Relaxed structures: TiN(001) on TiO2(110) (rutile structure)

The metal film is strained to fit the substrate, and the learned potential PET-MAD placed it. DFT then relaxed the substrate's upper half and the film's two nearest planes, with the rest of the film rigid.

The substrate's slab alone (48 O and 24 Ti atoms), relaxed in r2SCAN+rVV10:
72
Lattice="-6.4818 5.9037 0 -6.4818 -5.9037 0 0 0 28.7699" pbc="T T F"
O -9.721 -2.942 5.5
O -3.239 -2.942 5.5
O -9.721 0.01 5.5
O -3.239 0.01 5.5
O -7.681 -4.42 6.554
O -5.279 -4.42 6.556
Ti -9.721 -1.46 6.58
O -7.681 -1.468 6.554
O -5.279 -1.468 6.556
Ti -3.239 -1.46 6.58
Ti -9.721 1.491 6.58
O -7.681 1.484 6.554
O -5.279 1.484 6.556
Ti -3.239 1.491 6.58
O -7.681 4.436 6.554
O -5.279 4.436 6.556
Ti -6.48 -5.902 6.844
Ti -6.48 -2.95 6.844
Ti -6.48 0.002 6.844
Ti -6.48 2.954 6.844
O -9.721 -2.95 8.021
O -3.239 -2.95 8.021
O -9.721 0.001 8.021
O -3.239 0.001 8.021
O -6.481 -5.902 8.69
O -6.481 -2.95 8.69
O -6.481 0.002 8.69
O -6.481 2.953 8.69
Ti -6.482 -4.428 9.963
Ti -3.241 -2.952 9.963
O -10.991 -1.476 9.963
O -8.454 -1.476 9.963
Ti -6.482 -1.476 9.963
O -4.509 -1.476 9.963
O -1.972 -1.476 9.963
Ti -9.723 0 9.963
Ti -3.241 0 9.963
O -10.991 1.476 9.963
O -8.454 1.476 9.963
Ti -6.482 1.476 9.963
O -4.509 1.476 9.963
O -1.972 1.476 9.963
Ti -3.241 2.952 9.963
Ti -6.482 4.428 9.963
O -6.482 -5.902 11.236
O -6.482 -2.95 11.236
O -6.482 0.001 11.236
O -6.482 2.953 11.236
O -9.722 -0.005 11.905
O -3.24 -0.005 11.905
O -9.722 2.947 11.905
O -3.24 2.947 11.905
Ti -6.481 -5.9 13.083
Ti -6.481 -2.948 13.083
Ti -6.481 0.004 13.083
Ti -6.481 2.956 13.083
Ti -9.722 -1.457 13.347
Ti -3.24 -1.457 13.347
Ti -9.722 1.494 13.347
Ti -3.24 1.494 13.347
O -7.682 -4.425 13.371
O -5.279 -4.425 13.37
O -7.682 -1.473 13.371
O -5.279 -1.473 13.37
O -7.682 1.479 13.371
O -5.279 1.479 13.37
O -7.682 4.431 13.371
O -5.279 4.431 13.37
O -9.722 -2.945 14.428
O -3.24 -2.945 14.428
O -9.722 0.007 14.428
O -3.24 0.007 14.428

The strained film alone (36 N and 36 Ti atoms), relaxed in r2SCAN+rVV10:
72
Lattice="-6.4818 5.9037 0 -6.4818 -5.9037 0 0 0 28.7699" pbc="T T F"
N -5.868 -4.601 16.525
N -8.028 -2.633 16.525
N -3.707 -2.633 16.525
N -10.189 -0.666 16.525
N -5.868 -0.666 16.525
N -1.546 -0.666 16.525
N -8.028 1.302 16.525
N -3.707 1.302 16.525
N -5.868 3.27 16.525
Ti -5.867 -2.633 16.703
Ti -8.028 -0.665 16.703
Ti -3.706 -0.665 16.703
Ti -10.188 1.302 16.703
Ti -5.867 1.302 16.703
Ti -1.546 1.302 16.703
Ti -8.028 3.27 16.703
Ti -3.706 3.27 16.703
Ti -5.867 5.238 16.703
Ti -5.867 -4.601 18.723
Ti -8.027 -2.633 18.723
N -5.867 -2.633 18.731
Ti -3.706 -2.633 18.723
Ti -10.188 -0.665 18.723
N -8.027 -0.665 18.731
Ti -5.867 -0.665 18.723
N -3.706 -0.665 18.731
Ti -1.546 -0.665 18.723
N -10.188 1.303 18.731
Ti -8.027 1.303 18.723
N -5.867 1.303 18.731
Ti -3.706 1.303 18.723
N -1.546 1.303 18.731
N -8.027 3.271 18.731
Ti -5.867 3.271 18.723
N -3.706 3.271 18.731
N -5.867 5.239 18.731
N -5.868 -4.601 20.883
N -8.029 -2.633 20.883
Ti -5.868 -2.633 20.883
N -3.707 -2.633 20.883
N -10.189 -0.665 20.883
Ti -8.029 -0.665 20.883
N -5.868 -0.665 20.883
Ti -3.707 -0.665 20.883
N -1.547 -0.665 20.883
Ti -10.189 1.303 20.883
N -8.029 1.303 20.883
Ti -5.868 1.303 20.883
N -3.707 1.303 20.883
Ti -1.547 1.303 20.883
Ti -8.029 3.271 20.883
N -5.868 3.271 20.883
Ti -3.707 3.271 20.883
Ti -5.868 5.239 20.883
Ti -5.868 -4.601 22.996
Ti -8.029 -2.633 22.996
N -5.868 -2.633 22.996
Ti -3.707 -2.633 22.996
Ti -10.189 -0.665 22.996
N -8.029 -0.665 22.996
Ti -5.868 -0.665 22.996
N -3.707 -0.665 22.996
Ti -1.547 -0.665 22.996
N -10.189 1.303 22.996
Ti -8.029 1.303 22.996
N -5.868 1.303 22.996
Ti -3.707 1.303 22.996
N -1.547 1.303 22.996
N -8.029 3.271 22.996
Ti -5.868 3.271 22.996
N -3.707 3.271 22.996
N -5.868 5.239 22.996
